Relaxed point defects in Na4TeO5 (P-1)

Each is one defect in a periodic cell, named by the atoms that it adds and removes. Nearby atoms may have rearranged, and its site needn't be the most stable one. Unless it was free, the lattice is the bulk crystal's, which may come from another functional.

One O vacancy (Na40O49Te10), relaxed in r2SCANh:
99
Lattice="-1.5102 -7.909 7.6576 -10.0789 -5.5461 0 -0.4441 -8.7344 -7.6586" pbc="T T T"
O -8.463 -13.323 -7.382
Na -6.841 -11.657 -6.897
O -4.817 -10.288 -6.461
Te -3.295 -9.197 -6.099
O -1.761 -8.092 -5.841
Na -4.117 -12.249 -5.351
Na -9.82 -12.192 -5.341
O -8.093 -10.633 -5.289
O -2.437 -10.638 -5.238
Na -10.512 -15.248 -4.61
O -8.598 -14 -4.596
Na -6.122 -9.685 -4.602
O -4.14 -8.439 -4.557
Na -6.875 -12.731 -3.816
Na -1.239 -12.677 -3.85
Na -2.272 -7.394 -3.788
O -0.748 -5.857 -3.217
O -9.602 -16.928 -3.091
Na -7.636 -15.731 -3.075
O -5.181 -11.422 -3.074
Na -8.888 -10.173 -3.114
Na -3.236 -10.213 -3.065
O -5.663 -14.761 -2.389
Na -3.918 -13.218 -2.364
O -6.935 -9.257 -2.412
O -1.251 -9.17 -2.407
Na -5.325 -7.752 -2.42
Na -9.566 -13.137 -2.283
O -6.324 -17.33 -1.819
O -7.573 -11.805 -1.831
O -1.9 -11.753 -1.848
Te -1.659 -5.093 -1.677
Te -10.455 -16.187 -1.569
Te -6.051 -10.685 -1.559
Te -4.8 -16.211 -1.545
O -8.942 -15.091 -1.195
O -3.285 -15.11 -1.163
O -10.234 -9.583 -1.238
O -4.536 -9.55 -1.204
Na -11.311 -19.282 -0.778
Na -6.905 -13.753 -0.752
Na -8.132 -8.197 -0.782
Na -2.363 -8.296 -0.603
O -9.686 -17.614 -0.313
O -5.277 -12.086 -0.296
O -6.474 -6.542 -0.298
O -0.799 -6.63 -0.141
Na -7.632 -16.646 -0.001
Na -8.904 -11.099 0.003
Na -3.219 -11.114 -0.018
Na -4.45 -5.508 0.125
O -11.229 -15.667 0.267
O -5.575 -15.68 0.305
O -6.821 -10.132 0.27
O -2.429 -4.554 0.472
Na -9.613 -13.973 0.766
Na -3.947 -14.022 0.777
Na -5.189 -8.466 0.757
Na -0.785 -2.963 0.759
O -1.896 -12.642 1.144
O -7.569 -12.646 1.179
O -8.792 -7.109 1.153
O -3.164 -7.115 1.159
Te -10.462 -17.088 1.533
Te -6.056 -11.542 1.539
Te -7.281 -6.011 1.555
Te -1.612 -6.004 1.562
O -8.941 -15.967 1.815
O -4.528 -10.43 1.806
O -10.152 -10.427 1.874
O -5.768 -4.888 1.85
Na -6.898 -14.574 2.302
Na -8.171 -9.029 2.322
O -5.202 -12.991 2.396
Na -2.54 -8.996 2.375
O -6.429 -7.461 2.399
O -10.869 -13.017 2.477
O -11.332 -16.341 3.045
Na -3.197 -12.036 3
Na -8.878 -11.991 3.058
O -6.91 -10.785 3.059
Na -4.426 -6.508 3.077
O -2.468 -5.314 3.139
Na -9.723 -14.866 3.694
Na -5.153 -9.577 3.87
Na -6.045 -12.399 4.497
O -7.876 -13.772 4.582
O -3.491 -8.214 4.597
Na -1.543 -6.959 4.607
O -4.018 -11.493 5.129
O -9.589 -11.567 5.273
Na -2.234 -9.994 5.297
Na -7.903 -9.971 5.356
O -10.275 -14.136 5.812
Te -8.748 -13.03 6.106
O -7.206 -11.947 6.477
Na -5.181 -10.571 6.917
O -3.593 -8.903 7.378
Na -1.524 -7.926 7.645
